Relaxed point defects in Ga3AlN4 (Pm)

Each is one defect in a periodic cell, named by the atoms that it adds and removes. Nearby atoms may have rearranged, and its site needn't be the most stable one. Unless it was free, the lattice is the bulk crystal's, which may come from another functional.

Fe in place of one Al atom (Al7FeGa24N32, charge -2, atomic moments summing to 2.9 μB), loosely relaxed in r2SCAN:
64
Lattice="-5.1353 6.3268 -5.4771 -5.1353 -6.3268 -5.4771 -5.1427 6.3268 5.4768" pbc="T T T"
N -8.324 -1.579 -8.274
Ga -10.249 1.582 -8.238
N -8.345 1.582 -8.14
Ga -7.707 0.01 -7.305
N -10.898 3.17 -7.304
Ga -7.707 3.155 -7.304
Ga -5.135 -0.006 -5.468
Ga -10.274 3.169 -5.475
Ga -5.135 3.17 -5.468
N -13.521 6.184 -5.538
N -8.298 6.322 -5.459
N -8.317 -0.009 -5.416
N -8.317 3.173 -5.416
N -5.824 -4.745 -4.582
Al -7.715 -1.589 -4.581
N -5.836 -1.575 -4.569
N -10.964 1.582 -4.585
Al -7.72 1.583 -4.577
N -5.83 1.582 -4.578
N -10.971 4.746 -4.582
N -5.838 4.737 -4.568
Al -12.865 4.751 -4.59
Al -7.716 4.753 -4.58
N -8.332 -1.607 -2.817
Ga -5.139 -1.584 -2.76
N -3.188 -1.584 -2.797
Ga -10.275 1.582 -2.764
N -8.326 1.583 -2.798
Ga -5.155 1.582 -2.754
N -3.201 1.582 -2.797
Ga -10.279 4.749 -2.764
Ga -5.139 4.749 -2.76
N -8.332 4.771 -2.816
N -8.292 7.909 -2.778
Ga -10.255 7.91 -2.743
N -10.917 3.162 -1.853
Ga -7.723 -0.015 -1.836
N -5.763 -0.003 -1.832
Ga -2.581 -0.003 -1.844
Ga -7.722 3.179 -1.834
N -5.762 3.168 -1.833
Ga -2.579 3.166 -1.844
N -10.892 6.321 -1.819
Ga -7.709 6.325 -1.826
N -5.762 6.322 -1.827
N -10.892 9.497 -1.819
Ga -7.709 9.493 -1.826
N -8.38 3.299 -0.057
Ga -5.149 0.015 0.012
Ga -10.277 3.172 -0.011
Ga -5.147 3.151 0.011
N -3.161 3.168 0.019
N -8.315 6.347 0.044
Ga -5.139 6.323 0.002
N -8.316 9.469 0.044
Fe -7.708 1.569 0.854
N -5.665 1.584 0.931
Al -2.585 1.581 0.897
Al -7.729 4.739 0.887
N -5.834 4.746 0.895
Al -7.716 7.908 0.904
Ga -5.143 4.743 2.713
N -5.784 6.33 3.622
Ga -5.147 6.317 5.464

Fe in place of one Al atom (Al7FeGa24N32, atomic moments summing to 4.6 μB), relaxed in r2SCAN:
64
Lattice="-5.1353 6.3268 -5.4771 -5.1353 -6.3268 -5.4771 -5.1427 6.3268 5.4768" pbc="T T T"
N -8.323 -1.581 -8.271
Ga -10.291 1.582 -8.232
N -8.343 1.582 -8.205
Ga -7.706 -0.011 -7.299
N -10.9 3.168 -7.308
Ga -7.707 3.174 -7.299
Ga -5.153 -3.158 -5.484
Ga -5.138 0.001 -5.473
Ga -10.277 3.162 -5.477
Ga -5.138 3.163 -5.474
N -13.476 6.268 -5.481
Ga -10.268 6.315 -5.484
N -8.314 -0.004 -5.435
N -8.314 3.167 -5.435
N -8.304 6.326 -5.449
N -5.82 -4.745 -4.58
Al -7.714 -1.584 -4.578
N -5.826 -1.578 -4.577
N -10.962 1.582 -4.579
Al -7.716 1.582 -4.578
N -5.826 1.582 -4.578
Al -12.853 4.733 -4.578
N -10.963 4.745 -4.58
Al -7.714 4.747 -4.579
N -5.826 4.741 -4.577
N -8.329 -1.589 -2.8
Ga -5.14 -1.583 -2.762
N -3.188 -1.582 -2.794
Ga -10.279 1.582 -2.762
N -8.327 1.582 -2.793
Ga -5.142 1.582 -2.76
N -3.191 1.582 -2.795
Ga -10.279 4.747 -2.763
Ga -5.14 4.747 -2.762
N -8.329 4.753 -2.8
N -8.317 7.908 -2.79
Ga -10.267 7.908 -2.746
Ga -7.713 -0.006 -1.848
N -5.762 -0.001 -1.835
Ga -2.576 0.002 -1.839
N -10.905 3.164 -1.843
Ga -7.713 3.17 -1.848
N -5.762 3.164 -1.835
Ga -2.576 3.162 -1.839
N -10.899 6.326 -1.831
Ga -7.715 6.325 -1.831
N -5.765 6.322 -1.83
N -10.899 9.491 -1.831
Ga -7.715 9.492 -1.831
Ga -0.018 -0.006 -0.007
N -8.341 3.223 -0.004
Ga -5.133 3.175 -0.007
N -3.169 3.164 0.028
N -8.318 6.336 0.034
Ga -5.141 6.328 0.001
N -8.318 9.482 0.034
Fe -7.719 1.582 0.896
N -5.764 1.582 0.9
Al -2.581 1.582 0.897
N -5.828 4.745 0.897
Al -7.718 4.758 0.899
Al -7.717 7.909 0.899
Ga -5.143 4.744 2.714
N -5.77 6.327 3.635

Fe in place of one Al atom (Al7FeGa24N32, charge +2, atomic moments summing to 2.8 μB), relaxed in r2SCAN:
64
Lattice="-5.1353 6.3268 -5.4771 -5.1353 -6.3268 -5.4771 -5.1427 6.3268 5.4768" pbc="T T T"
N -8.317 -1.606 -8.257
N -8.291 1.561 -8.321
Ga -10.322 1.569 -8.244
Ga -7.681 -0.064 -7.297
N -10.879 3.151 -7.31
Ga -7.68 3.204 -7.3
Ga -5.168 -3.172 -5.465
Ga -10.266 0.007 -5.474
N -8.303 -0.003 -5.454
Ga -5.126 -0.005 -5.465
Ga -10.269 3.141 -5.473
N -8.306 3.146 -5.456
Ga -5.129 3.148 -5.464
Ga -10.28 6.265 -5.493
Ga -5.174 6.313 -5.464
N -13.432 6.312 -5.397
N -8.329 6.324 -5.427
N -5.827 -4.754 -4.578
Al -7.709 -1.587 -4.571
N -5.813 -1.588 -4.572
N -10.954 1.574 -4.569
Al -7.699 1.571 -4.581
N -5.812 1.571 -4.569
N -10.952 4.725 -4.566
Al -7.711 4.732 -4.573
N -5.818 4.731 -4.571
Al -12.833 4.69 -4.547
N -8.312 -1.581 -2.774
Ga -5.131 -1.591 -2.757
N -3.182 -1.582 -2.785
Ga -10.274 1.571 -2.756
N -8.321 1.572 -2.785
Ga -5.118 1.572 -2.759
N -3.172 1.57 -2.785
N -8.316 4.725 -2.779
Ga -5.131 4.734 -2.758
N -8.337 7.898 -2.796
Ga -10.263 4.726 -2.75
Ga -10.274 7.9 -2.698
Ga -7.687 0.002 -1.859
Ga -7.682 3.146 -1.867
N -5.754 -0.007 -1.828
Ga -2.567 0.002 -1.822
Ga -2.566 3.138 -1.82
N -10.885 3.152 -1.821
N -5.752 3.152 -1.831
N -10.892 6.312 -1.832
Ga -7.706 6.314 -1.829
N -5.745 6.318 -1.833
N -10.892 9.487 -1.831
Ga -7.705 9.481 -1.827
Ga -5.141 3.214 -0.018
N -8.308 6.319 0.03
N -8.309 9.477 0.032
N -8.273 3.159 0.067
N -3.191 3.151 0.05
Fe -7.735 1.575 0.892
N -5.916 1.59 0.897
Al -2.588 1.574 0.905
Al -7.688 4.783 0.927
N -5.81 4.754 0.912
Al -7.709 7.899 0.903
Ga -5.125 4.745 2.728
N -5.752 6.318 3.657

Na in place of one Al atom (Al7Ga24N32Na, charge -2), relaxed in r2SCAN:
64
Lattice="-5.1353 6.3268 -5.4771 -5.1353 -6.3268 -5.4771 -5.1427 6.3268 5.4768" pbc="T T T"
N -8.321 -1.578 -8.274
Ga -10.276 1.582 -8.216
N -8.416 1.582 -7.996
Ga -7.717 0.01 -7.289
N -10.916 3.183 -7.297
Ga -7.716 3.153 -7.288
N -13.547 6.076 -5.592
Ga -10.268 -0.006 -5.477
Ga -5.132 -0.003 -5.468
Ga -10.268 3.17 -5.477
Ga -5.132 3.167 -5.468
N -8.276 6.311 -5.473
N -8.312 -0.019 -5.399
N -8.312 3.183 -5.4
N -5.818 -4.745 -4.582
Al -7.709 -1.594 -4.58
N -5.835 -1.57 -4.568
N -10.953 1.582 -4.582
Al -7.722 1.582 -4.574
N -5.833 1.582 -4.578
Al -12.867 4.726 -4.6
N -10.968 4.744 -4.582
N -5.835 4.734 -4.567
Al -7.709 4.758 -4.58
N -8.336 -1.619 -2.828
Ga -5.139 -1.586 -2.763
N -3.187 -1.585 -2.797
Ga -10.27 1.582 -2.76
N -8.322 1.582 -2.791
Ga -5.153 1.582 -2.756
N -3.198 1.582 -2.793
Ga -10.279 4.752 -2.767
N -8.336 4.783 -2.828
Ga -5.138 4.751 -2.763
Ga -10.256 7.909 -2.762
N -8.286 7.909 -2.765
N -10.917 3.162 -1.863
Ga -7.729 -0.032 -1.839
N -5.763 -0.004 -1.841
Ga -2.574 -0.004 -1.848
Ga -7.728 3.196 -1.839
N -5.762 3.168 -1.841
Ga -2.574 3.168 -1.848
N -10.896 6.324 -1.821
Ga -7.72 6.322 -1.816
N -5.78 6.308 -1.82
N -10.896 9.493 -1.821
Ga -7.72 9.496 -1.816
N -8.412 3.414 -0.115
Ga -5.128 0.005 0
Ga -10.273 3.181 -0.019
Ga -5.128 3.158 0
N -3.14 3.179 0.004
N -8.317 6.371 0.05
N -8.317 9.445 0.05
Na -7.742 1.581 0.881
N -5.544 1.582 0.902
Al -2.602 1.582 0.895
N -5.832 4.747 0.895
Al -7.731 4.764 0.877
Al -7.709 7.908 0.91
Ga -5.144 4.739 2.711
N -5.782 6.329 3.615
Ga -5.137 6.309 5.459

Na in place of one Al atom (Al7Ga24N32Na, atomic moments summing to 1.4 μB), relaxed in r2SCAN:
64
Lattice="-5.1353 6.3268 -5.4771 -5.1353 -6.3268 -5.4771 -5.1427 6.3268 5.4768" pbc="T T T"
N -8.323 -1.579 -8.278
Ga -10.341 1.583 -8.221
N -8.431 1.583 -7.933
Ga -7.686 -0.054 -7.269
N -10.911 3.181 -7.301
Ga -7.687 3.218 -7.266
N -13.551 6.071 -5.594
Ga -5.133 0.002 -5.465
Ga -10.281 3.164 -5.474
Ga -5.133 3.163 -5.464
Ga -10.26 6.306 -5.492
N -8.283 6.319 -5.465
N -8.319 -0.009 -5.421
N -8.321 3.174 -5.418
N -5.799 -4.745 -4.586
Al -7.71 -1.591 -4.581
N -5.835 -1.569 -4.571
N -10.957 1.582 -4.58
Al -7.718 1.582 -4.574
N -5.833 1.582 -4.579
Al -12.856 4.704 -4.592
N -10.966 4.745 -4.581
N -5.836 4.734 -4.571
Al -7.711 4.755 -4.579
N -8.334 -1.606 -2.824
Ga -5.142 -1.582 -2.765
N -3.188 -1.582 -2.797
Ga -10.274 1.581 -2.762
N -8.325 1.58 -2.793
Ga -5.149 1.582 -2.761
N -3.2 1.581 -2.798
Ga -10.277 4.744 -2.767
Ga -5.141 4.747 -2.766
N -8.334 4.767 -2.818
N -8.284 7.908 -2.777
Ga -10.24 7.91 -2.727
Ga -7.718 -0.023 -1.859
N -10.918 3.162 -1.859
Ga -7.714 3.181 -1.86
Ga -2.575 3.156 -1.854
N -5.764 -0.001 -1.839
Ga -2.577 0.008 -1.849
N -5.761 3.166 -1.84
N -10.892 6.323 -1.826
Ga -7.72 6.317 -1.821
N -5.775 6.311 -1.824
N -10.892 9.496 -1.825
Ga -7.721 9.5 -1.821
N -8.411 3.413 -0.112
Ga -10.296 3.19 -0.024
Ga -5.121 3.188 -0.016
N -3.144 3.173 0.008
Ga -5.144 6.328 0.003
N -8.319 6.361 0.036
N -8.32 9.45 0.037
Na -7.752 1.573 0.9
N -5.527 1.586 0.909
Al -2.592 1.583 0.891
N -5.827 4.748 0.897
Al -7.714 4.786 0.894
Al -7.711 7.907 0.906
Ga -5.139 4.748 2.711
N -5.784 6.329 3.619
Ga -5.159 6.3 5.452

Na in place of one Al atom (Al7Ga24N32Na, charge +2), loosely relaxed in r2SCAN:
64
Lattice="-5.1353 6.3268 -5.4771 -5.1353 -6.3268 -5.4771 -5.1427 6.3268 5.4768" pbc="T T T"
N -8.732 0.728 -8.834
Ga -10.541 1.571 -8.345
N -8.327 -1.766 -8.16
Ga -7.686 -0.191 -7.282
Ga -12.801 3.191 -7.279
N -10.833 3.16 -7.328
Ga -7.584 3.482 -7.143
Ga -5.161 -3.125 -5.497
Ga -10.278 0.026 -5.491
N -8.31 0.04 -5.471
Ga -10.285 3.172 -5.482
Ga -10.207 6.293 -5.492
N -8.249 6.256 -5.516
N -8.316 3.183 -5.449
N -6.039 -4.659 -4.64
Al -7.69 -1.57 -4.621
N -5.831 -1.525 -4.567
N -10.949 1.602 -4.588
Al -7.682 1.614 -4.636
N -5.804 1.61 -4.583
N -5.808 4.742 -4.562
N -10.974 4.766 -4.583
Al -7.697 4.767 -4.55
N -13.839 6.396 -4.464
Al -12.817 4.65 -4.401
N -8.313 -1.583 -2.802
Ga -5.113 -1.596 -2.794
N -3.168 -1.588 -2.833
N -3.178 1.548 -2.805
Ga -10.265 1.597 -2.775
N -8.315 1.613 -2.838
Ga -5.115 1.606 -2.761
Ga -10.255 4.745 -2.757
N -8.328 4.785 -2.823
Ga -5.147 4.685 -2.726
Ga -10.19 7.892 -2.708
N -8.253 7.933 -2.685
Ga -7.578 0.027 -2.211
Ga -2.538 0.021 -1.868
N -10.885 3.157 -1.869
N -5.75 -0.005 -1.833
N -5.794 3.134 -1.821
Ga -2.519 3.058 -1.783
Ga -7.742 3.212 -1.823
N -10.921 6.33 -1.839
Ga -7.715 6.318 -1.806
N -5.747 6.3 -1.845
N -10.886 9.498 -1.841
N -8.438 3.408 -0.099
Ga -0.244 0.09 0.038
Ga -5.067 3.23 -0.038
N -3.143 3.244 0.007
Ga -10.262 6.348 0.003
N -8.315 6.408 0.033
Ga -10.243 9.508 0.018
N -8.297 9.561 0.042
Al -7.732 4.803 0.828
N -5.185 1.589 0.902
Al -2.859 1.607 0.9
Na -7.319 1.893 0.903
N -5.828 4.767 0.886
Al -7.703 7.94 0.893
Ga -5.123 4.76 2.677
N -5.709 6.327 3.637

Na in place of one Al atom (Al7Ga24N32Na, charge +4), loosely relaxed in r2SCAN:
64
Lattice="-5.1353 6.3268 -5.4771 -5.1353 -6.3268 -5.4771 -5.1427 6.3268 5.4768" pbc="T T T"
N -8.368 1.536 -8.6
N -8.336 -1.61 -8.263
Ga -10.339 1.576 -8.306
Ga -7.634 -3.189 -7.359
Ga -7.73 -0.012 -7.386
Ga -7.746 3.148 -7.36
Ga -12.788 3.214 -7.292
N -10.859 3.151 -7.313
Ga -10.162 6.021 -5.647
Ga -5.191 -3.231 -5.453
N -8.309 0.008 -5.5
Ga -10.275 0.084 -5.477
Ga -10.278 3.119 -5.481
N -8.313 3.132 -5.496
Ga -5.141 -0.057 -5.409
Ga -5.147 3.198 -5.447
N -8.326 6.31 -5.436
N -5.941 -4.749 -4.583
N -5.8 -1.617 -4.561
N -10.985 1.594 -4.567
Al -7.696 1.573 -4.6
N -5.8 1.576 -4.592
Al -7.716 4.696 -4.566
N -10.977 4.75 -4.558
N -5.843 4.763 -4.618
Al -7.67 -1.535 -4.55
Al -12.866 4.795 -4.545
Ga -5.148 4.776 -2.853
Ga -5.13 -1.606 -2.77
N -3.182 -1.587 -2.79
N -8.3 -1.541 -2.753
Ga -10.268 1.573 -2.767
N -8.323 1.568 -2.82
Ga -5.113 1.582 -2.774
N -3.181 1.572 -2.792
N -8.307 4.689 -2.756
Ga -10.245 4.719 -2.743
N -8.278 7.9 -2.746
Ga -10.021 7.836 -2.164
Ga -2.545 0 -1.861
N -5.782 3.164 -1.881
N -10.913 9.459 -1.879
N -5.784 0.019 -1.831
Ga -7.729 0.068 -1.793
Ga -7.728 3.074 -1.799
N -10.858 3.15 -1.827
N -10.925 6.279 -1.814
Ga -7.642 6.255 -1.824
N -5.718 6.319 -1.842
Ga -4.872 3.687 -0.372
Ga -0.097 0.055 0
N -3.138 3.198 0.027
N -8.316 6.277 0.019
N -8.324 9.543 0.025
N -8.402 0.229 0.172
N -8.345 2.868 0.17
N -7.963 1.471 0.88
Al -2.65 1.582 0.905
Al -7.738 4.71 0.92
N -5.822 4.724 0.886
Al -7.736 7.912 0.892
Na -6.153 2.401 1.336
Ga -5.099 4.764 2.73
N -5.755 6.318 3.631

Na in place of one Al atom (Al7Ga24N32Na, charge -1, atomic moments summing to 0.7 μB), relaxed in r2SCAN:
64
Lattice="-5.1353 6.3268 -5.4771 -5.1353 -6.3268 -5.4771 -5.1427 6.3268 5.4768" pbc="T T T"
N -8.318 -1.579 -8.279
Ga -10.294 1.583 -8.227
N -8.411 1.585 -7.983
Ga -7.7 -0.016 -7.287
N -10.907 3.182 -7.303
Ga -7.7 3.182 -7.284
N -13.54 6.079 -5.595
Ga -5.129 -0.002 -5.47
Ga -10.271 3.166 -5.479
Ga -5.128 3.166 -5.47
N -8.279 6.315 -5.473
N -8.313 -0.013 -5.415
N -8.313 3.179 -5.412
N -5.809 -4.745 -4.589
Al -7.709 -1.593 -4.587
N -5.834 -1.57 -4.576
N -10.951 1.581 -4.584
Al -7.716 1.583 -4.578
N -5.829 1.582 -4.583
Al -12.857 4.717 -4.599
N -10.962 4.744 -4.584
N -5.832 4.734 -4.574
Al -7.706 4.756 -4.584
N -8.331 -1.615 -2.833
Ga -5.137 -1.584 -2.771
N -3.184 -1.582 -2.8
Ga -10.268 1.581 -2.764
N -8.319 1.581 -2.796
Ga -5.148 1.582 -2.763
N -3.195 1.582 -2.8
Ga -10.273 4.747 -2.769
Ga -5.135 4.749 -2.769
N -8.331 4.776 -2.829
N -8.281 7.908 -2.773
Ga -10.242 7.909 -2.74
Ga -7.721 -0.03 -1.854
Ga -2.571 0.002 -1.854
N -10.914 3.162 -1.864
Ga -7.721 3.189 -1.852
Ga -2.571 3.162 -1.855
N -5.76 -0.003 -1.845
N -5.76 3.166 -1.844
N -10.89 6.323 -1.827
Ga -7.713 6.319 -1.822
N -5.771 6.31 -1.826
N -10.89 9.494 -1.827
Ga -7.713 9.498 -1.823
N -8.409 3.412 -0.116
Ga -5.124 -0.013 -0.014
Ga -10.28 3.184 -0.025
Ga -5.125 3.176 -0.013
N -3.142 3.172 0.003
Ga -5.135 6.323 -0.001
N -8.314 6.368 0.038
N -8.315 9.449 0.038
Na -7.734 1.581 0.88
N -5.522 1.581 0.906
Al -2.594 1.58 0.891
N -5.829 4.746 0.893
Al -7.724 4.774 0.881
Al -7.705 7.909 0.904
Ga -5.137 4.743 2.708
N -5.779 6.328 3.613
Ga -5.141 6.307 5.451

Na in place of one Al atom (Al7Ga24N32Na, charge +1, atomic moments summing to 2.1 μB), relaxed in r2SCAN:
64
Lattice="-5.1353 6.3268 -5.4771 -5.1353 -6.3268 -5.4771 -5.1427 6.3268 5.4768" pbc="T T T"
N -8.325 -1.582 -8.27
Ga -10.333 1.582 -8.213
N -8.421 1.581 -7.961
Ga -7.692 -0.053 -7.264
N -10.909 3.179 -7.299
Ga -7.692 3.215 -7.264
N -13.548 6.063 -5.599
Ga -5.183 -3.136 -5.499
Ga -5.142 0.006 -5.464
Ga -10.281 3.159 -5.472
Ga -5.142 3.157 -5.464
Ga -10.246 6.276 -5.508
N -8.282 6.323 -5.458
Ga -5.18 6.299 -5.499
N -8.324 -0.009 -5.416
N -8.324 3.172 -5.416
N -5.786 -4.745 -4.585
Al -7.712 -1.586 -4.577
N -5.835 -1.568 -4.57
N -10.963 1.582 -4.578
Al -7.722 1.582 -4.574
N -5.838 1.581 -4.576
Al -12.842 4.681 -4.565
N -10.964 4.746 -4.577
N -5.835 4.731 -4.57
Al -7.712 4.75 -4.578
N -8.338 -1.604 -2.809
Ga -5.141 -1.586 -2.765
N -3.19 -1.582 -2.793
Ga -10.281 1.581 -2.763
N -8.33 1.582 -2.788
Ga -5.141 1.581 -2.767
N -3.196 1.581 -2.799
Ga -10.279 4.746 -2.763
Ga -5.141 4.749 -2.766
N -8.338 4.768 -2.811
N -8.294 7.909 -2.792
Ga -10.245 7.908 -2.696
Ga -7.7 -0.016 -1.889
N -10.915 3.164 -1.857
Ga -7.7 3.18 -1.892
Ga -2.576 3.153 -1.85
N -5.76 0.001 -1.839
Ga -2.576 0.01 -1.849
N -5.76 3.162 -1.84
N -10.898 6.322 -1.826
Ga -7.717 6.322 -1.826
N -5.774 6.31 -1.822
N -10.898 9.495 -1.826
Ga -7.717 9.495 -1.826
N -8.415 3.433 -0.125
Ga -5.109 3.214 -0.031
N -3.145 3.168 0.019
Ga -5.146 6.331 0.006
N -8.328 6.357 0.027
N -8.328 9.46 0.028
Na -7.745 1.586 0.886
N -5.506 1.582 0.904
Al -2.576 1.582 0.891
N -5.829 4.743 0.901
Al -7.706 4.811 0.913
Al -7.714 7.909 0.905
Ga -5.143 4.744 2.715
N -5.78 6.326 3.621

Na in place of one Al atom (Al7Ga24N32Na, charge +3, atomic moments summing to 0.6 μB), loosely relaxed in r2SCAN:
64
Lattice="-5.1353 6.3268 -5.4771 -5.1353 -6.3268 -5.4771 -5.1427 6.3268 5.4768" pbc="T T T"
N -8.314 -1.59 -8.269
Ga -10.493 1.582 -8.259
N -8.373 1.58 -8.231
Ga -7.651 -3.196 -7.356
Ga -12.853 3.182 -7.289
N -10.889 3.175 -7.301
Ga -7.641 -0.192 -7.184
Ga -7.641 3.355 -7.185
Ga -10.092 5.963 -5.644
Ga -10.274 0.055 -5.467
Ga -10.273 3.109 -5.467
N -13.483 6.175 -5.535
N -8.267 6.313 -5.473
N -8.31 -0.003 -5.421
N -8.309 3.167 -5.421
N -5.838 -4.745 -4.606
Al -7.664 -1.581 -4.557
N -5.807 -1.575 -4.582
N -10.954 1.582 -4.559
Al -7.683 1.582 -4.56
N -5.804 1.582 -4.576
Al -12.857 4.741 -4.599
N -10.954 4.72 -4.566
Al -7.663 4.747 -4.557
N -5.806 4.739 -4.582
N -12.926 7.907 -3.794
N -8.325 -1.622 -2.826
Ga -5.132 -1.594 -2.796
N -3.179 -1.574 -2.792
N -8.296 1.582 -2.789
Ga -5.114 1.582 -2.772
N -3.18 1.582 -2.799
Ga -10.253 4.73 -2.76
N -8.326 4.787 -2.828
Ga -5.132 4.758 -2.796
N -8.324 7.909 -2.808
Ga -10.243 1.582 -2.749
Ga -10.216 7.908 -2.575
Ga -7.771 -0.06 -1.873
Ga -2.515 0.033 -1.879
Ga -7.773 3.226 -1.874
N -5.77 0.014 -1.815
N -10.877 3.163 -1.839
N -5.772 3.151 -1.816
N -10.894 6.316 -1.828
Ga -7.718 6.309 -1.811
N -5.754 6.315 -1.824
N -10.894 9.501 -1.829
Na -6.815 1.586 -0.158
Ga -4.956 3.531 -0.17
N -8.348 3.316 -0.058
Ga -10.229 0.006 -0.005
Ga -10.229 3.158 -0.005
N -3.132 3.178 0.005
Ga -10.238 6.326 0.038
N -8.296 6.351 0.035
Ga -10.237 9.491 0.038
N -8.295 9.466 0.035
Al -2.589 1.582 0.875
Al -7.723 4.749 0.878
N -5.819 4.771 0.912
Al -7.707 7.909 0.898
Ga -5.118 4.76 2.717
N -5.741 6.327 3.637
